Relaxed point defects in AlMg4Ag3In2S10 (C2)

Each is one defect in a periodic cell, named by the atoms that it adds and removes. Nearby atoms may have rearranged, and its site needn't be the most stable one. Unless it was free, the lattice is the bulk crystal's, which may come from another functional.

S in place of one In atom (Ag9Al3In5Mg12S31, charge +1), relaxed in r2SCAN:
60
Lattice="6.2606 -8.6788 0.1191 6.2606 8.6788 0.1191 0.1724 0 12.7768" pbc="T T T"
Al 6.308 -2.842 0.119
S 1.777 -1.218 0.569
S 8.133 -4.044 0.687
S 8.066 1.641 0.678
Mg 3.784 0.043 1.273
Mg 10.047 2.985 1.343
Mg 10.127 -2.789 1.407
S 5.657 -7.15 1.627
S 5.703 -1.472 1.862
S 5.632 4.243 1.872
Ag 7.535 -5.769 2.527
Ag 7.731 -0.024 2.641
Ag 7.544 5.844 2.608
S 3.148 1.352 3.218
S 9.422 4.298 3.348
S 9.655 -1.453 3.575
In 5.065 -2.921 3.865
In 5.07 2.763 3.887
S 11.329 -0.185 4.169
S 6.998 -4.238 4.501
S 6.983 1.436 4.567
S 6.597 7.288 4.625
Mg 2.454 0.059 5.144
Mg 8.832 2.819 5.223
Mg 8.792 -2.953 5.437
S 4.235 -1.497 5.71
S 4.388 4.23 5.761
S 10.699 1.2 5.892
Ag 6.273 -5.793 6.411
Ag 6.214 -0.052 6.506
Ag 6.336 5.604 6.647
S 2.005 1.416 7.087
S 8.375 4.201 7.199
S 8.241 -1.484 7.275
Mg 3.889 -2.907 7.697
Mg 3.886 2.85 7.731
Mg 10.134 -0.114 7.937
S 5.7 -4.33 8.402
S 5.71 1.48 8.473
S 5.756 7.234 8.463
In 1.39 -0.055 8.972
In 7.591 -2.986 9.132
In 7.624 2.809 9.119
S 3.253 -1.536 9.617
S 3.241 4.258 9.631
S 9.54 1.383 9.762
Ag 5.112 0.005 10.443
Ag 5.12 5.771 10.447
Ag 5.142 -5.732 10.451
S 7.132 -7.287 11.078
S 7.091 -1.509 11.149
S 7.099 4.25 11.171
Mg 2.663 -2.804 11.594
Mg 2.683 2.977 11.619
Mg 8.954 0.058 11.711
S 4.662 -4.046 12.325
S 10.934 -1.217 12.449
S 4.646 1.662 12.35
Al 6.45 -8.571 12.841
Al 6.45 2.892 12.894

Ag in place of one S atom (Ag10Al3In6Mg12S29, charge +1), relaxed in r2SCAN:
60
Lattice="6.2606 -8.6788 0.1191 6.2606 8.6788 0.1191 0.1724 0 12.7768" pbc="T T T"
Al 0.045 0.054 0.014
Al 6.289 -2.835 0.138
S 1.82 -1.229 0.532
S 8.087 1.662 0.646
S 8.113 -4.074 0.66
Mg 3.787 0.056 1.275
Mg 10.109 -2.781 1.356
Mg 10.03 2.98 1.39
S 5.693 -7.207 1.815
S 5.557 4.211 1.835
S 5.609 -1.511 1.891
Ag 7.485 5.693 2.521
Ag 7.69 -5.659 2.629
Ag 7.557 0.082 2.636
S 9.488 -1.463 3.308
S 9.391 4.243 3.358
Ag 2.57 0.782 3.743
In 4.609 2.583 3.712
In 4.975 -2.958 3.938
In 11.299 0.061 3.954
S 0.919 -1.068 4.11
S 6.736 1.54 4.499
S 6.95 -4.236 4.566
Mg 8.625 2.845 5.225
Mg 8.769 -2.803 5.256
S 4.276 4.269 5.622
S 4.223 -1.481 5.796
S 10.593 1.466 5.827
Mg 1.824 -0.928 6.305
Ag 6.39 -5.87 6.472
Ag 6.297 -0.011 6.461
Ag 6.286 5.276 6.546
S 2.101 1.368 7.147
S 8.342 -1.415 7.232
S 8.44 4.286 7.248
Mg 3.944 2.911 7.643
Mg 4.092 -2.944 7.756
Mg 10.249 0.016 7.765
S 6.032 7.381 8.142
S 5.752 1.527 8.45
S 5.878 -4.328 8.476
In 7.732 -2.901 9.112
In 7.68 2.812 9.121
In 1.475 0.126 9.19
S 3.282 -1.516 9.624
S 3.39 4.335 9.593
S 9.591 1.346 9.727
Ag 5.331 5.934 10.171
Ag 5.082 -5.708 10.428
Ag 5.17 0.027 10.406
S 7.118 4.271 11.148
S 7.116 -7.181 11.245
S 7.126 -1.5 11.177
Mg 2.708 -2.832 11.581
Mg 2.784 3.058 11.573
Mg 8.984 0.074 11.704
S 4.659 1.653 12.347
S 4.674 -4.091 12.354
S 11.005 -1.217 12.352
Al 6.459 2.92 12.89

Ag in place of one S atom (Ag10Al3In6Mg12S29, charge +3), loosely relaxed in r2SCAN:
60
Lattice="6.2606 -8.6788 0.1191 6.2606 8.6788 0.1191 0.1724 0 12.7768" pbc="T T T"
S 1.731 -1.304 0.495
S 8.027 -4.146 0.602
S 8.009 1.65 0.579
Mg 3.855 -0.266 0.762
Mg 9.907 -2.731 1.272
Mg 9.995 2.881 1.324
S 5.471 4.34 1.639
S 5.569 -7.378 1.809
S 5.59 -1.553 1.824
Ag 6.996 -5.46 2.444
Ag 7.583 5.611 2.398
Ag 7.409 0.129 2.521
S 9.244 -1.474 3.231
S 9.365 4.132 3.317
In 4.915 -3.018 3.802
In 11.159 -0.112 3.923
In 5.806 3.785 3.984
S 6.753 7.061 4.301
S 7.034 1.757 4.435
S 6.817 -4.29 4.585
Mg 8.646 -2.853 5.122
Ag 5.462 0.24 5.271
Mg 8.987 2.852 5.393
S 4.065 -1.595 5.672
S 4.19 4.316 5.657
Mg 1.825 -0.63 5.85
S 10.743 1.311 5.867
Ag 6.33 5.551 6.388
Ag 6.369 -5.836 6.564
S 2.054 1.363 7.138
S 8.363 4.324 7.226
S 8.532 -1.659 7.255
Ag 6.901 -0.044 7.635
Mg 3.855 2.904 7.611
Mg 3.978 -2.897 7.782
Mg 10.304 -0.054 7.838
S 5.971 7.285 8.263
S 5.752 -4.314 8.468
S 5.656 1.664 8.595
In 1.436 0.021 9.13
In 7.691 2.907 9.127
In 7.672 -3.036 9.154
S 3.315 4.226 9.6
S 3.309 -1.496 9.667
S 9.537 1.364 9.684
Ag 5.159 5.869 10.211
Ag 5.069 -5.74 10.439
Ag 5.135 0.027 10.511
S 7.076 -1.527 11.132
S 7.039 4.301 11.11
S 7.041 -7.264 11.192
Mg 2.64 -2.888 11.53
Mg 2.653 2.964 11.533
Mg 8.922 0.07 11.631
S 4.603 -4.119 12.347
S 10.89 -1.237 12.307
S 4.583 1.704 12.364
Al 6.424 -2.898 12.836
Al 6.431 2.915 12.804
Al 12.65 -0.012 12.956

Ag in place of one S atom (Ag10Al3In6Mg12S29, charge -1), loosely relaxed in r2SCAN:
60
Lattice="6.2606 -8.6788 0.1191 6.2606 8.6788 0.1191 0.1724 0 12.7768" pbc="T T T"
Al 6.128 -2.797 0.118
S 1.593 -1.381 0.519
S 7.969 1.633 0.649
S 7.876 -4.053 0.752
Mg 3.356 0.189 1.258
Mg 9.972 -2.913 1.446
Mg 9.909 2.963 1.382
S 5.424 -7.378 1.778
S 5.429 -1.409 1.8
S 5.434 4.08 1.837
Ag 7.617 -6.27 2.346
Ag 7.494 -0.055 2.588
Ag 7.358 5.577 2.654
Ag 3.849 2.229 2.901
S 3.224 -4.408 3.247
S 9.485 -1.571 3.42
In 5.161 -2.96 3.816
In 11.363 -0.094 4.035
S 7.093 -4.373 4.324
S 7.195 7.456 4.416
S 7.435 1.336 4.69
Mg 2.739 0.352 4.891
In 5.154 2.091 5.232
Mg 8.895 -3.051 5.312
Mg 9.059 2.904 5.353
S 4.38 -1.493 5.651
S 10.878 1.391 5.953
S 4.561 4.468 6.095
Ag 6.548 -5.64 6.434
Ag 6.555 6.04 6.398
Ag 6.461 -0.291 6.464
S 2.144 1.451 7.112
S 8.371 4.332 7.219
S 8.398 -1.623 7.296
Mg 3.924 -2.829 7.657
Mg 10.182 -0.029 7.818
Mg 3.82 3.058 7.919
S 5.714 1.56 8.262
S 5.706 -4.273 8.427
S 5.75 7.298 8.482
In 1.363 0.022 8.954
In 7.621 2.862 9.047
In 7.593 -2.966 9.196
S 3.209 -1.515 9.596
S 9.457 1.345 9.728
S 9.403 -4.426 10.005
Ag 5.082 0.088 10.202
Ag 5.074 -5.774 10.382
Ag 5.117 5.795 10.391
S 6.963 -1.474 11.144
S 7.027 4.209 11.125
S 7.007 -7.331 11.197
Mg 2.582 -2.849 11.523
Mg 8.841 0.056 11.699
Mg 2.544 2.913 11.833
S 4.581 1.565 12.204
S 4.551 -4.114 12.308
S 10.755 -1.298 12.441
Al 6.315 2.859 12.868
Al 12.554 -0.061 12.976

Ag in place of one S atom (Ag10Al3In6Mg12S29, charge -3), relaxed in r2SCAN:
60
Lattice="6.2606 -8.6788 0.1191 6.2606 8.6788 0.1191 0.1724 0 12.7768" pbc="T T T"
Al 0.041 0.046 0.148
Al 6.231 2.884 0.179
S 8.195 -4.15 0.478
S 1.805 -1.255 0.719
S 8.119 1.684 0.668
Mg 10.118 -2.87 1.404
Mg 3.868 -0.079 1.379
S 5.859 -1.557 1.511
Mg 10.077 2.955 1.53
S 5.548 4.178 1.832
S 5.683 -7.277 2.026
Ag 7.489 -5.447 2.557
Ag 7.466 5.565 2.562
Ag 7.563 0.109 2.694
S 3.225 -4.37 3.326
S 9.474 -1.482 3.323
Ag 4.906 0.295 3.83
In 4.845 -2.491 3.887
In 3.561 2.726 3.859
In 11.349 -0.074 4.119
S 6.798 -3.941 4.452
S 6.811 1.692 4.533
S 6.934 7.138 4.513
Mg 2.616 -0.451 5.212
Mg 8.771 -2.804 5.281
Mg 8.713 2.896 5.313
S 4.35 4.424 5.707
S 10.578 1.407 5.923
S 2.24 1.722 6.018
Ag 6.298 -5.707 6.266
S 4.348 -1.7 6.32
Ag 6.254 0.054 6.39
Ag 6.253 5.848 6.672
S 8.316 -1.408 7.232
S 8.254 4.223 7.325
Mg 3.818 2.832 7.504
Mg 10.25 -0.038 7.893
Mg 3.896 -3.204 8.11
S 5.882 -4.522 8.491
S 5.597 1.451 8.492
S 5.938 7.522 8.508
In 1.832 0.369 8.893
In 7.734 -3.025 8.993
In 7.507 2.764 9.151
S 3.37 4.217 9.536
S 9.448 1.34 9.775
S 3.24 -1.769 9.885
Ag 5.218 5.91 10.263
Ag 5.061 -0.136 10.425
Ag 5.123 -5.912 10.473
S 7.191 -1.574 10.989
S 7.024 4.212 11.202
S 7.056 -7.253 11.439
Mg 2.764 2.834 11.476
Mg 2.628 -2.944 11.805
Mg 8.968 0.03 11.753
S 4.685 -4.227 12.384
S 4.667 1.536 12.384
S 10.959 -1.209 12.512
Al 6.55 -2.967 12.672

Ag in place of one S atom (Ag10Al3In6Mg12S29, charge +2, atomic moments summing to 0.7 μB), loosely relaxed in r2SCAN:
60
Lattice="6.2606 -8.6788 0.1191 6.2606 8.6788 0.1191 0.1724 0 12.7768" pbc="T T T"
S 1.728 -1.272 0.471
S 7.991 1.659 0.548
S 8.023 -4.134 0.619
Mg 3.866 -0.267 0.752
Mg 9.963 -2.768 1.282
Mg 9.961 2.894 1.316
S 5.46 4.298 1.611
S 5.545 -7.344 1.792
S 5.589 -1.557 1.819
Ag 7.556 5.673 2.367
Ag 6.98 -5.444 2.467
Ag 7.463 0.099 2.472
S 9.293 -1.493 3.228
S 9.357 4.134 3.303
In 4.91 -3.044 3.801
In 11.165 -0.073 3.932
In 6.038 3.845 4.085
S 6.818 7.217 4.279
S 7.042 1.585 4.457
S 6.834 -4.266 4.606
Mg 8.713 -2.876 5.133
Ag 5.457 0.099 5.25
Mg 8.911 2.822 5.368
S 4.012 -1.666 5.692
S 4.142 4.228 5.658
Mg 1.844 -0.568 5.876
S 10.72 1.347 5.879
Ag 6.251 5.62 6.345
Ag 6.371 -5.841 6.551
S 2.056 1.391 7.201
S 8.33 4.313 7.218
S 8.542 -1.648 7.259
Ag 6.904 -0.024 7.607
Mg 3.861 2.943 7.637
Mg 3.947 -2.946 7.789
Mg 10.309 -0.044 7.833
S 5.968 7.293 8.27
S 5.761 -4.313 8.47
S 5.645 1.656 8.608
In 7.679 -3.027 9.143
In 7.687 2.895 9.104
In 1.434 0.013 9.151
S 3.312 4.245 9.641
S 3.298 -1.518 9.666
S 9.536 1.359 9.685
Ag 5.176 5.88 10.227
Ag 5.061 -5.737 10.432
Ag 5.136 0.001 10.493
S 7.075 -1.533 11.133
S 7.047 4.292 11.083
S 7.033 -7.246 11.196
Mg 2.619 -2.891 11.535
Mg 8.913 0.07 11.633
Mg 2.649 2.97 11.563
S 4.595 -4.112 12.337
S 10.882 -1.224 12.314
S 4.577 1.684 12.328
Al 6.419 -2.897 12.842
Al 6.401 2.937 12.794
Al 12.635 0.01 12.958

Ag in place of one S atom (Ag10Al3In6Mg12S29, charge -2, atomic moments summing to 0.6 μB), loosely relaxed in r2SCAN:
60
Lattice="6.2606 -8.6788 0.1191 6.2606 8.6788 0.1191 0.1724 0 12.7768" pbc="T T T"
Al 0.051 0.036 0.049
Al 6.254 2.867 0.201
S 8.12 -4.14 0.414
S 1.785 -1.233 0.726
S 8.132 1.682 0.659
Mg 10.062 -2.896 1.365
S 5.878 -1.521 1.448
Mg 3.881 -0.109 1.484
Mg 10.063 3.022 1.498
S 5.711 -7.226 1.868
S 5.569 4.203 1.856
Ag 7.532 -5.41 2.596
Ag 7.551 0.047 2.657
Ag 7.492 5.612 2.686
S 3.255 -4.351 3.321
S 9.525 -1.518 3.299
In 3.761 2.816 3.484
Ag 4.914 0.414 3.903
In 4.862 -2.401 3.957
In 11.361 -0.032 4.008
S 6.757 -3.979 4.509
S 7.016 7.317 4.549
S 7.014 1.558 4.589
Mg 8.782 -2.898 5.212
Mg 2.653 -0.17 5.3
Mg 8.814 2.911 5.3
S 4.305 4.234 5.641
S 10.698 1.426 5.882
Ag 6.413 -5.672 6.32
S 4.269 -1.558 6.402
Ag 6.273 0.006 6.415
Ag 6.267 5.673 6.394
S 2.013 1.409 7.092
S 8.349 -1.468 7.153
S 8.273 4.246 7.328
Mg 3.94 2.855 7.576
Mg 10.187 -0.01 7.793
Mg 3.864 -3.114 8.095
S 5.739 7.253 8.408
S 5.82 -4.436 8.513
S 5.668 1.449 8.515
In 7.732 -3.007 8.952
In 1.403 -0.107 8.951
In 7.57 2.773 9.155
S 3.341 4.204 9.546
S 9.501 1.326 9.746
S 3.168 -1.583 9.872
Ag 5.15 5.807 10.407
Ag 5.137 -5.884 10.462
Ag 5.085 -0.011 10.486
S 7.162 -1.533 10.91
S 7.14 -7.364 11.164
S 7.048 4.211 11.216
Mg 2.782 2.859 11.495
Mg 8.934 0.035 11.725
Mg 2.591 -2.885 11.806
S 4.644 -4.172 12.298
S 10.948 -1.208 12.469
S 4.637 1.566 12.47
Al 6.515 -2.907 12.604

Ag in place of one S atom (Ag10Al3In6Mg12S29, charge -4, atomic moments summing to 0.6 μB), loosely relaxed in r2SCAN:
60
Lattice="6.2606 -8.6788 0.1191 6.2606 8.6788 0.1191 0.1724 0 12.7768" pbc="T T T"
Al 6.227 2.865 0.175
Al 6.299 -8.626 0.268
S 8.157 -4.103 0.407
S 8.123 1.674 0.643
S 1.798 -1.216 0.795
Mg 10.116 -2.916 1.395
S 5.815 -1.492 1.424
Mg 3.856 0.009 1.46
Mg 10.05 2.965 1.57
S 5.57 4.16 1.831
S 5.667 -7.254 2.006
Ag 7.431 -5.322 2.534
Ag 7.574 -0.004 2.583
Ag 7.481 5.534 2.61
S 9.533 -1.524 3.309
S 3.236 -4.38 3.364
In 3.439 2.673 3.761
Ag 4.968 0.461 3.853
In 4.79 -2.338 3.971
In 11.368 -0.067 4.104
S 6.731 -3.837 4.46
S 6.98 7.188 4.516
S 7.101 1.42 4.612
Mg 8.813 -2.884 5.236
Mg 2.661 -0.328 5.155
Mg 8.792 2.887 5.339
S 4.425 4.354 5.615
S 10.659 1.392 5.949
S 2.159 1.802 6.021
Ag 6.245 -5.567 6.245
Ag 6.222 -0.045 6.445
S 4.202 -1.571 6.496
Ag 6.24 5.83 6.62
S 8.364 -1.475 7.198
S 8.269 4.215 7.344
Mg 3.854 2.824 7.428
Mg 10.267 -0.078 7.877
Mg 3.855 -3.167 8.19
S 5.848 -4.49 8.517
S 5.606 1.461 8.499
S 5.934 7.455 8.504
In 1.871 0.286 8.82
In 7.751 -3.046 8.972
In 7.528 2.75 9.155
S 3.362 4.164 9.501
S 9.463 1.309 9.763
S 3.209 -1.794 10.012
Ag 5.2 5.857 10.266
Ag 5.024 -0.119 10.417
Ag 5.133 -5.927 10.484
S 7.177 -1.562 10.927
S 7.032 4.196 11.21
S 7.065 -7.298 11.395
Mg 2.733 2.832 11.469
Mg 8.965 0.002 11.744
Mg 2.6 -2.957 11.931
S 4.673 -4.248 12.395
S 4.64 1.557 12.382
S 10.965 -1.229 12.507
Al 6.504 -2.919 12.634

Ag in place of one Mg atom (Ag10Al3In6Mg11S30, charge -1), relaxed in r2SCAN:
60
Lattice="6.2606 -8.6788 0.1191 6.2606 8.6788 0.1191 0.1724 0 12.7768" pbc="T T T"
Al 6.274 -2.898 0.145
S 1.685 -1.328 0.532
S 8.07 -4.164 0.652
S 8.055 1.667 0.655
Ag 3.731 0.021 1.268
Mg 10.021 -2.864 1.419
Mg 10.017 2.944 1.423
S 5.606 -7.318 1.837
S 5.605 4.243 1.844
S 5.695 -1.559 1.856
Ag 7.564 -5.747 2.614
Ag 7.602 0.004 2.583
Ag 7.565 5.764 2.611
S 3.143 1.415 3.312
S 9.474 -1.543 3.382
S 9.469 4.255 3.383
In 5.095 -2.922 3.865
In 5.035 2.812 3.901
In 11.354 -0.061 4.011
S 6.991 1.515 4.529
S 6.971 -4.278 4.588
S 6.992 7.285 4.566
Mg 2.545 0.016 5.178
Mg 8.804 -2.906 5.309
Mg 8.798 2.892 5.297
S 4.38 -1.492 5.759
S 4.398 4.306 5.783
S 10.636 1.389 5.884
Ag 6.338 -5.804 6.525
Ag 6.347 0.001 6.475
Ag 6.352 5.797 6.526
S 2.047 1.396 7.153
S 8.322 4.295 7.247
S 8.308 -1.495 7.255
Mg 3.907 -2.895 7.7
Mg 3.898 2.89 7.708
Mg 10.156 -0.009 7.834
S 5.721 1.503 8.44
S 5.706 -4.288 8.482
S 5.705 7.289 8.492
In 1.364 -0.062 9.018
In 7.622 -2.955 9.124
In 7.615 2.848 9.116
S 3.247 -1.539 9.63
S 3.234 4.248 9.637
S 9.488 1.359 9.757
Ag 5.106 -5.789 10.437
Ag 5.127 -0.002 10.408
Ag 5.112 5.777 10.444
S 7.064 -7.323 11.179
S 7.072 -1.543 11.172
S 7.101 4.275 11.154
Mg 2.682 -2.823 11.612
Mg 2.694 2.908 11.598
Mg 8.896 0.056 11.717
S 4.676 1.692 12.256
S 4.643 -4.141 12.357
S 10.842 -1.244 12.465
Al 6.417 2.91 12.871
Al 12.67 -0.028 13.013

Ag in place of one Al atom (Ag10Al2In6Mg12S30, charge -2), relaxed in r2SCAN:
60
Lattice="6.2606 -8.6788 0.1191 6.2606 8.6788 0.1191 0.1724 0 12.7768" pbc="T T T"
Al 6.262 -2.97 0.118
Al 6.263 2.936 0.118
Ag 12.514 -0.003 0.255
S 2.047 -1.368 0.558
S 8.041 -4.229 0.66
S 8.03 1.665 0.676
Mg 3.833 -0.012 1.259
Mg 9.954 -2.852 1.413
Mg 9.998 2.94 1.501
S 5.62 4.284 1.847
S 5.711 -1.577 1.853
S 5.526 -7.173 2.048
Ag 7.637 0.004 2.603
Ag 7.627 5.831 2.552
Ag 7.552 -5.794 2.663
S 3.243 1.353 3.202
S 9.472 -1.546 3.421
S 9.433 4.272 3.458
In 5.101 -2.977 3.891
In 5.089 2.842 3.863
In 11.325 0.014 4.02
S 6.95 7.286 4.535
S 7.015 -4.26 4.612
S 6.993 1.505 4.551
Mg 2.532 -0.027 5.09
Mg 8.829 -2.873 5.34
Mg 8.814 2.865 5.35
S 4.389 -1.482 5.728
S 4.407 4.286 5.747
S 10.609 1.367 5.991
Ag 6.346 -5.838 6.512
Ag 6.344 -0.003 6.511
Ag 6.345 5.817 6.506
S 2.087 1.37 7.026
S 8.307 -1.483 7.284
S 8.29 4.286 7.262
Mg 3.87 -2.874 7.671
Mg 3.884 2.867 7.662
Mg 10.166 -0.033 7.924
S 5.679 -4.261 8.41
S 5.704 1.508 8.466
S 5.749 7.283 8.48
In 1.373 0.014 8.998
In 7.598 -2.977 9.122
In 7.612 2.842 9.147
S 3.227 -1.546 9.589
S 3.264 4.271 9.556
S 9.454 1.349 9.81
Ag 5.15 -5.806 10.355
Ag 5.057 0.005 10.414
Ag 5.081 5.823 10.464
S 7.172 -7.184 10.978
S 6.985 -1.578 11.159
S 7.081 4.281 11.166
Mg 2.698 2.939 11.511
Mg 2.745 -2.852 11.597
Mg 8.863 -0.014 11.752
S 4.668 1.668 12.338
S 4.656 -4.229 12.352
S 10.65 -1.371 12.45

Ag in place of one Al atom (Ag10Al2In6Mg12S30, charge -1, atomic moments summing to 0.8 μB), relaxed in r2SCAN:
60
Lattice="6.2606 -8.6788 0.1191 6.2606 8.6788 0.1191 0.1724 0 12.7768" pbc="T T T"
Al 6.261 -2.97 0.12
Al 6.264 2.946 0.118
S 2.044 -1.324 0.608
S 8.048 -4.224 0.659
S 8.024 1.666 0.677
Mg 3.882 0.024 1.292
Mg 9.96 -2.83 1.401
Mg 10.011 2.905 1.485
S 5.619 4.304 1.843
S 5.711 -1.58 1.857
S 5.543 -7.237 2.042
Ag 7.538 -5.801 2.645
Ag 7.632 0.007 2.604
Ag 7.615 5.847 2.592
S 3.237 1.37 3.215
S 9.465 -1.548 3.416
S 9.434 4.268 3.418
In 5.093 -2.974 3.894
In 5.088 2.858 3.871
In 11.297 0 4.059
S 6.986 1.509 4.546
S 7.002 -4.283 4.593
S 6.958 7.299 4.554
Mg 2.56 -0.018 5.108
Mg 8.812 -2.886 5.332
Mg 8.797 2.879 5.335
S 4.394 -1.496 5.745
S 4.404 4.297 5.755
S 10.601 1.387 5.987
Ag 6.345 -5.826 6.499
Ag 6.345 0.007 6.507
Ag 6.351 5.812 6.494
S 2.085 1.385 7.033
S 8.298 -1.493 7.279
S 8.294 4.298 7.258
Mg 3.892 -2.898 7.689
Mg 3.898 2.871 7.673
Mg 10.138 -0.021 7.912
S 5.7 -4.3 8.433
S 5.736 7.281 8.45
S 5.713 1.508 8.469
In 1.393 -0.023 8.948
In 7.606 -2.978 9.125
In 7.613 2.855 9.142
S 3.234 -1.555 9.601
S 3.258 4.254 9.586
S 9.465 1.369 9.805
Ag 5.178 -5.816 10.384
Ag 5.064 0.007 10.407
Ag 5.07 5.836 10.424
S 7.168 -7.254 10.978
S 6.98 -1.583 11.158
S 7.076 4.301 11.169
Mg 2.694 2.912 11.536
Mg 2.736 -2.84 11.612
Mg 8.816 0.016 11.726
S 4.674 1.665 12.338
S 4.647 -4.226 12.358
S 10.648 -1.329 12.402
Ag 6.439 8.633 12.886

Ag in place of one In atom (Ag10Al3In5Mg12S30, charge -2), relaxed in r2SCAN:
60
Lattice="6.2606 -8.6788 0.1191 6.2606 8.6788 0.1191 0.1724 0 12.7768" pbc="T T T"
Al 6.249 -8.637 0.118
Al 6.247 -2.895 0.123
Al 6.253 2.901 0.132
S 1.792 -1.245 0.504
S 8.051 -4.136 0.639
S 8.038 1.651 0.682
Mg 3.723 0.04 1.321
Mg 10.075 2.895 1.425
Mg 9.994 -2.803 1.47
S 5.651 -7.271 1.74
S 5.575 -1.542 1.832
S 5.615 4.271 1.828
Ag 7.536 -5.798 2.597
Ag 7.586 -0.032 2.618
Ag 7.621 5.803 2.625
S 3.208 1.377 3.264
S 9.397 -1.552 3.351
S 9.481 4.221 3.369
In 5.086 -2.989 3.908
In 5.069 2.872 3.906
Ag 11.32 0.011 4.013
S 6.977 1.537 4.535
S 7.028 7.258 4.519
S 6.993 -4.306 4.581
Mg 2.507 -0.076 5.149
Mg 8.808 -2.85 5.239
Mg 8.84 2.866 5.338
S 4.433 -1.496 5.769
S 4.371 4.308 5.783
S 10.597 1.436 5.982
Ag 6.379 5.852 6.431
Ag 6.286 -5.843 6.509
Ag 6.386 0.018 6.492
S 2.081 1.385 7.108
S 8.328 -1.494 7.264
S 8.288 4.31 7.276
Mg 3.909 -2.917 7.688
Mg 3.905 2.882 7.698
Mg 10.186 0.021 7.814
S 5.728 -4.278 8.485
S 5.723 1.504 8.479
S 5.71 7.264 8.482
In 1.364 -0.07 8.951
In 7.636 -2.94 9.111
In 7.66 2.817 9.114
S 3.245 -1.55 9.621
S 3.239 4.237 9.641
S 9.497 1.326 9.81
Ag 5.124 -5.797 10.417
Ag 5.107 -0.002 10.417
Ag 5.115 5.78 10.429
S 7.1 -7.33 11.116
S 7.07 -1.527 11.181
S 7.077 4.241 11.169
Mg 2.662 -2.845 11.587
Mg 2.653 2.93 11.597
Mg 8.931 0.031 11.773
S 4.624 -4.137 12.333
S 4.629 1.64 12.356
S 10.902 -1.259 12.458

Ag in place of one In atom (Ag10Al3In5Mg12S30, charge -1, atomic moments summing to 0.8 μB), relaxed in r2SCAN:
60
Lattice="6.2606 -8.6788 0.1191 6.2606 8.6788 0.1191 0.1724 0 12.7768" pbc="T T T"
Al 6.241 -8.629 0.122
Al 6.267 2.88 0.128
S 1.782 -1.234 0.541
S 8.041 -4.156 0.643
S 8.054 1.635 0.694
Mg 3.747 0.044 1.313
Mg 10.017 -2.865 1.4
Mg 10.055 2.932 1.416
S 5.624 -7.264 1.759
S 5.626 -1.523 1.845
S 5.629 4.242 1.838
Ag 7.518 -5.797 2.605
Ag 7.574 5.818 2.641
Ag 7.664 -0.071 2.651
S 9.454 -1.65 3.34
S 3.192 1.373 3.259
S 9.448 4.272 3.373
In 5.084 -2.954 3.908
In 5.081 2.835 3.916
Ag 11.209 0.001 3.982
S 7.007 1.506 4.538
S 6.891 7.287 4.521
S 6.979 -4.29 4.576
Mg 2.437 -0.012 5.154
Mg 8.825 -2.897 5.279
Mg 8.872 2.847 5.311
S 4.338 -1.475 5.747
S 4.414 4.294 5.788
S 10.687 1.424 5.957
Ag 6.475 5.82 6.448
Ag 6.339 -0.015 6.475
Ag 6.289 -5.77 6.551
S 2.051 1.405 7.122
S 8.32 -1.486 7.244
S 8.323 4.275 7.254
Mg 3.901 -2.893 7.698
Mg 3.907 2.875 7.705
Mg 10.194 0.003 7.806
S 5.722 -4.245 8.5
S 5.721 1.483 8.467
S 5.722 7.248 8.459
In 1.353 -0.064 8.972
In 7.649 -2.927 9.116
In 7.643 2.809 9.117
S 3.236 -1.536 9.63
S 3.248 4.245 9.634
S 9.512 1.34 9.779
Ag 5.117 -5.774 10.426
Ag 5.112 -0.005 10.423
Ag 5.129 5.778 10.423
S 7.085 -7.32 11.127
S 7.088 -1.517 11.179
S 7.085 4.234 11.174
Mg 2.652 -2.829 11.595
Mg 2.659 2.928 11.584
Mg 8.95 0.046 11.749
S 4.621 -4.111 12.34
S 4.633 1.638 12.352
S 10.91 -1.259 12.45
Al 6.432 -2.886 12.894

Mg in place of one S atom (Ag9Al3In6Mg13S29, charge +2), loosely relaxed in r2SCAN:
60
Lattice="6.2606 -8.6788 0.1191 6.2606 8.6788 0.1191 0.1724 0 12.7768" pbc="T T T"
Al 6.173 2.946 0.132
S 8.038 -4.084 0.617
S 1.784 -1.18 0.632
S 7.984 1.634 0.559
Mg 9.947 2.902 1.296
Mg 3.734 0.129 1.353
Mg 10.035 -2.864 1.458
S 5.602 -7.249 1.843
S 5.531 -1.557 1.829
S 5.471 4.112 1.938
Ag 7.541 -0.049 2.342
Ag 7.296 5.746 2.523
Ag 7.08 -5.366 2.565
S 9.204 4.131 3.272
S 9.403 -1.524 3.478
In 4.757 -3.105 3.734
In 4.529 2.228 3.699
In 11.316 0.026 4.026
S 6.903 1.25 4.467
S 7.01 7.375 4.464
S 6.963 -3.927 4.592
Mg 6.983 -1.258 4.917
Mg 2.545 -0.003 5.231
Mg 8.629 2.809 5.282
Mg 9.226 -3.113 5.378
S 4.472 -1.476 5.614
S 4.61 3.961 5.651
S 10.641 1.528 5.843
Ag 6.392 -5.699 6.438
Ag 6.322 5.796 6.391
Ag 6.568 0.768 6.825
S 8.321 -1.486 7.08
S 2.051 1.442 7.09
S 8.28 4.304 7.207
Mg 3.875 -2.877 7.649
Mg 3.917 2.905 7.729
Mg 10.163 0.086 7.769
S 5.684 -4.255 8.409
S 5.658 7.289 8.369
S 5.651 1.629 8.827
In 1.284 -0.034 8.951
In 7.575 -2.92 9.061
In 7.652 2.985 9.214
S 3.162 -1.522 9.574
S 9.484 -4.328 9.708
S 9.497 1.408 9.712
Ag 5.107 -5.731 10.391
Ag 5.086 5.906 10.419
Ag 4.962 -0.095 10.581
S 7.045 -7.292 11.138
S 7.049 -1.493 11.11
S 7.035 4.367 11.248
Mg 2.631 2.988 11.519
Mg 2.647 -2.746 11.617
Mg 8.941 0.044 11.633
S 4.598 -4.102 12.318
S 4.542 1.676 12.383
S 10.884 -1.208 12.536
Al 6.405 -2.861 12.815
Al 6.437 -8.629 12.886
